Relaxed structures from a DFT study of a vacancy of Si next to interstitial O in Si3N4 (P63/m)

They can include metastable forms, forms that only their symmetry keeps from distorting, and reference structures, such as a clean host or a free molecule. Many lattices were held, and may come from another functional. Learned potentials proposed many of the starting structures, and made any amorphous part.

A supercell with the defect (96 N, 1 O and 71 Si atoms, charge -3, net moment 1 μB), relaxed in HSE06:
168
Lattice="0 -13.173 0 11.4082 -6.5865 0 -3.8027 6.5865 11.6245" pbc="T T T"
N 8.623 -15.342 0.728
Si 5.401 -14.686 0.714
Si 10.025 -14.311 0.722
N 5.198 -12.967 0.72
N 8.956 -11.258 0.742
N 1.37 -11.205 0.73
Si -0.208 -10.482 0.745
Si 7.397 -10.498 0.709
N 4.806 -8.751 0.719
Si 9.219 -8.162 0.684
Si 1.586 -8.11 0.74
Si 6.238 -7.748 0.708
N 1.437 -6.39 0.736
N 9.017 -6.391 0.749
N 5.186 -4.602 0.732
Si 3.595 -3.908 0.727
N 1.081 -2.223 0.745
N 3.821 -2.194 0.715
Si 2.424 -1.169 0.726
N -0.004 -8.771 0.76
N 7.59 -8.79 0.784
N 10.391 -17.587 2.194
Si 7.819 -15.846 2.185
N 6.238 -15.134 2.16
N 2.394 -13.378 2.18
N 10.008 -13.385 2.191
Si 5.182 -12.014 2.166
Si 2.212 -11.657 2.177
Si 9.812 -11.657 2.176
N 3.799 -10.974 2.173
N 6.581 -11 2.177
Si 4.017 -9.259 2.171
N 2.426 -8.564 2.19
N 10.03 -8.534 2.227
N 6.188 -6.792 2.175
Si 1.377 -5.425 2.175
Si 8.988 -5.448 2.192
Si 6.016 -5.068 2.179
N -0.006 -4.391 2.183
N 2.793 -4.422 2.179
N 7.611 -4.392 2.184
Si 0.192 -2.661 2.159
N 8.626 -15.355 3.636
Si 5.394 -14.69 3.614
Si 10.024 -14.335 3.639
N 5.197 -12.963 3.611
N 1.379 -11.203 3.633
N 8.974 -11.215 3.635
Si -0.21 -10.502 3.643
Si 7.393 -10.497 3.62
N 0.004 -8.786 3.647
N 4.823 -8.761 3.627
N 7.605 -8.784 3.649
Si 1.592 -8.105 3.637
Si 9.199 -8.104 3.645
Si 6.231 -7.74 3.625
N 1.407 -6.381 3.629
N 5.177 -4.618 3.629
Si 3.591 -3.91 3.632
N 1.016 -2.181 3.634
N 3.8 -2.195 3.599
Si 2.416 -1.161 3.633
N 9.003 -6.375 3.656
N 6.226 -1.945 5.033
Si 5.188 -12.036 5.074
Si 2.216 -11.66 5.086
N 3.809 -10.979 5.078
N 6.584 -10.997 5.074
Si 4.021 -9.264 5.082
N 2.438 -8.55 5.084
N -1.4 -6.794 5.088
N 6.2 -6.793 5.075
Si 1.381 -5.429 5.083
Si 8.977 -5.422 5.102
Si -1.592 -5.071 5.085
Si 6.008 -5.065 5.09
N -0.003 -4.392 5.085
N 2.782 -4.417 5.077
N 7.598 -4.385 5.091
Si 0.211 -2.672 5.088
Si 7.796 -2.657 5.111
N -1.379 -1.978 5.097
N 2.383 -0.208 5.085
N -1.009 2.165 5.092
N 8.688 -15.393 6.524
N 5.213 -12.978 6.518
N 1.385 -11.188 6.531
N 8.974 -11.209 6.535
Si -0.206 -10.495 6.544
Si 7.397 -10.481 6.521
N 0.021 -8.781 6.542
N 4.819 -8.753 6.534
N 7.6 -8.77 6.519
Si 1.601 -8.1 6.538
Si 9.191 -8.11 6.538
Si -1.376 -7.755 6.542
Si 6.223 -7.722 6.543
N 1.4 -6.382 6.531
N 9.039 -6.388 6.541
N 5.153 -4.669 6.523
Si 3.593 -3.913 6.548
N 1.003 -2.169 6.545
N 3.786 -2.204 6.472
Si 5.414 -1.576 6.577
Si 2.431 -1.165 6.553
N 6.236 -2.209 7.807
Si 5.19 -11.989 7.921
N 3.797 -10.972 7.985
N 6.572 -10.936 7.96
Si 4.019 -9.254 7.992
N 2.437 -8.543 7.991
N -1.412 -6.799 7.993
N 6.207 -6.778 7.986
Si 1.393 -5.423 7.989
Si -1.599 -5.076 7.994
Si 6.025 -5.008 8
N -0.008 -4.396 7.988
N 2.793 -4.443 7.981
N 7.652 -4.438 8.001
Si 0.191 -2.671 7.998
Si 7.771 -2.688 7.984
N -1.412 -2.007 7.983
N 2.373 -0.195 7.988
Si -2.399 1.135 8.004
Si 2.207 1.511 7.99
N -0.985 2.149 7.994
O 6.651 -13.26 9.446
Si 7.374 -10.493 9.445
N 0 -8.779 9.442
N 4.823 -8.751 9.443
N 7.593 -8.777 9.449
Si 1.585 -8.098 9.439
Si -1.419 -7.767 9.446
Si 6.225 -7.711 9.445
N 1.395 -6.38 9.439
N 5.156 -4.672 9.445
N -2.441 -4.612 9.445
Si 3.619 -3.831 9.441
N 3.685 -2.215 9.44
N 0.908 -2.103 9.445
Si -2.215 -1.544 9.45
Si 2.437 -1.203 9.443
N -2.335 0.175 9.449
N 5.402 0.36 9.446
N 1.391 1.993 9.444
Si -0.204 2.678 9.447
N -2.769 4.36 9.446
N 3.797 -10.971 10.902
N 6.572 -10.936 10.931
Si 4.018 -9.253 10.895
N 2.436 -8.542 10.887
N -1.415 -6.799 10.898
N 6.208 -6.779 10.904
Si 1.392 -5.422 10.889
Si -1.599 -5.076 10.894
Si 6.025 -5.009 10.89
N -0.008 -4.395 10.896
N 2.792 -4.442 10.901
N 7.652 -4.439 10.895
Si 0.192 -2.671 10.89
Si 7.772 -2.689 10.908
N -1.412 -2.007 10.918
N 2.375 -0.195 10.897
Si -2.398 1.134 10.894
Si 2.206 1.512 10.899
N -0.986 2.149 10.899
Si 5.189 -11.988 10.969
N 6.236 -2.209 11.077
